Relaxed crystal structures

TlHClF (Ima2), relaxed in r2SCAN:
{"group": "Ima2", "cell": {"a": 7.565, "b": 6.73, "c": 6.583}, "sites": [["Tl", "4a", 0, 0, 0], ["H", "4b", 0.25, 0.0718, 0.4595], ["Cl", "4b", 0.25, 0.6279, 0.1513], ["F", "4b", 0.25, 0.1795, 0.3587]]}

KH2F3 (Immm), relaxed in r2SCAN:
{"group": "Immm", "cell": {"a": 4.229, "b": 5.381, "c": 7.881}, "sites": [["K", "2a", 0, 0, 0], ["H", "4j", 0.5, 0, 0.3308], ["F", "2d", 0.5, 0, 0.5], ["F", "4j", 0.5, 0, 0.2037]]}

CsH2F3 (Imm2), relaxed in r2SCAN:
{"group": "Imm2", "cell": {"a": 4.744, "b": 7.387, "c": 6.798}, "sites": [["Cs", "2a", 0, 0, 0], ["F", "2a", 0, 0, 0.5715], ["F", "4d", 0, 0.2592, 0.3807], ["H", "4d", 0, 0.1456, 0.4672]]}

CsH2F3 (C2), relaxed in r2SCAN:
{"group": "C2", "cell": {"a": 6.606, "b": 6.945, "c": 4.649, "beta": 109.27}, "sites": [["Cs", "2a", 0, 0, 0], ["H", "4c", 0.1115, 0.4574, 0.2302], ["F", "2a", 0, 0.5686, 0], ["F", "4c", 0.2057, 0.3653, 0.3854]]}

Li2HF (Pmc21), relaxed in r2SCAN:
{"group": "Pmc2_1", "cell": {"a": 3.09, "b": 5.412, "c": 4.769}, "sites": [["Li", "2a", 0, 0.3345, 0], ["Li", "2b", 0.5, 0.8311, -0.0068], ["F", "2a", 0, 0.337, 0.3905], ["H", "2b", 0.5, 0.8343, 0.3912]]}

LiH (P63/mmc), relaxed in r2SCAN:
{"group": "P6_3/mmc", "cell": {"a": 3.257, "c": 4.065}, "sites": [["Li", "2c", "1/3", "2/3", 0.25], ["H", "2d", "1/3", "2/3", 0.75]]}

Li2HF (P3m1), relaxed in r2SCAN:
{"group": "P3m1", "cell": {"a": 3.09, "c": 9.543}, "sites": [["Li", "1b", "1/3", "2/3", 0], ["H", "1b", "1/3", "2/3", 0.1999], ["Li", "1c", "2/3", "1/3", 0.2538], ["H", "1c", "2/3", "1/3", 0.4477], ["Li", "1b", "1/3", "2/3", 0.5007], ["F", "1b", "1/3", "2/3", 0.6961], ["Li", "1c", "2/3", "1/3", 0.7492], ["F", "1c", "2/3", "1/3", 0.9453]]}

Li4H3F (P3m1), relaxed in r2SCAN:
{"group": "P3m1", "cell": {"a": 3.101, "c": 9.447}, "sites": [["Li", "1b", "1/3", "2/3", 0], ["H", "1b", "1/3", "2/3", 0.2029], ["Li", "1c", "2/3", "1/3", 0.255], ["H", "1c", "2/3", "1/3", 0.4524], ["Li", "1b", "1/3", "2/3", 0.5024], ["H", "1b", "1/3", "2/3", 0.6987], ["Li", "1c", "2/3", "1/3", 0.7498], ["F", "1c", "2/3", "1/3", 0.9478]]}

Li4H3F (P3m1), relaxed in HSE06:
{"group": "P3m1", "cell": {"a": 3.095, "c": 9.458}, "sites": [["Li", "1b", "1/3", "2/3", 0], ["H", "1b", "1/3", "2/3", 0.2039], ["Li", "1c", "2/3", "1/3", 0.2564], ["H", "1c", "2/3", "1/3", 0.4524], ["Li", "1b", "1/3", "2/3", 0.5023], ["H", "1b", "1/3", "2/3", 0.6972], ["Li", "1c", "2/3", "1/3", 0.749], ["F", "1c", "2/3", "1/3", 0.9468]]}

Li4H3F (P-6m2), relaxed in PBEsol:
{"group": "P-6m2", "cell": {"a": 3.262, "c": 8.073}, "sites": [["Li", "1a", 0, 0, 0], ["Li", "1b", 0, 0, 0.5], ["Li", "2h", "1/3", "2/3", 0.2498], ["H", "1c", "1/3", "2/3", 0], ["H", "2g", 0, 0, 0.2467], ["F", "1d", "1/3", "2/3", 0.5]]}

Li3H2F (Cmc21), relaxed in r2SCAN:
{"group": "Cmc2_1", "cell": {"a": 3.103, "b": 16.277, "c": 4.681}, "sites": [["Li", "4a", 0, 0.1114, -0.003], ["Li", "4a", 0, 0.4456, -0.0037], ["Li", "4a", 0, 0.7775, 0.0051], ["H", "4a", 0, 0.1106, 0.4016], ["H", "4a", 0, 0.4446, 0.3977], ["F", "4a", 0, 0.7779, 0.4037]]}

Li3H2F (Cmcm), relaxed in r2SCAN:
{"group": "Cmcm", "cell": {"a": 3.248, "b": 17.177, "c": 4.028}, "sites": [["Li", "4c", 0, 0.0544, 0.25], ["Li", "4c", 0, 0.3885, 0.25], ["Li", "4c", 0, 0.7225, 0.25], ["H", "4c", 0, 0.6105, 0.25], ["H", "4c", 0, 0.945, 0.25], ["F", "4c", 0, 0.2788, 0.25]]}

Li3H2F (P-3m1), relaxed in r2SCAN:
{"group": "P-3m1", "cell": {"a": 2.827, "c": 6.966}, "sites": [["F", "1a", 0, 0, 0], ["Li", "2d", "1/3", "2/3", 0.835], ["H", "2d", "1/3", "2/3", 0.3345], ["Li", "1b", 0, 0, 0.5]]}

Li2HF (P-3m1), relaxed in r2SCAN:
{"group": "P-3m1", "cell": {"a": 3.275, "c": 8.064}, "sites": [["Li", "2d", "1/3", "2/3", 0.8735], ["H", "2d", "1/3", "2/3", 0.1233], ["Li", "2d", "1/3", "2/3", 0.3765], ["F", "2d", "1/3", "2/3", 0.6246]]}

Li5H4F (R3m), relaxed in r2SCAN:
{"group": "R3m", "cell": {"a": 3.079, "c": 35.929}, "sites": [["Li", "3a", 0, 0, 0], ["F", "3a", 0, 0, 0.0524], ["Li", "3a", 0, 0, 0.7344], ["H", "3a", 0, 0, 0.7873], ["Li", "3a", 0, 0, 0.1355], ["H", "3a", 0, 0, 0.1871], ["Li", "3a", 0, 0, 0.8681], ["H", "3a", 0, 0, 0.9197], ["Li", "3a", 0, 0, 0.2672], ["H", "3a", 0, 0, 0.3186]]}
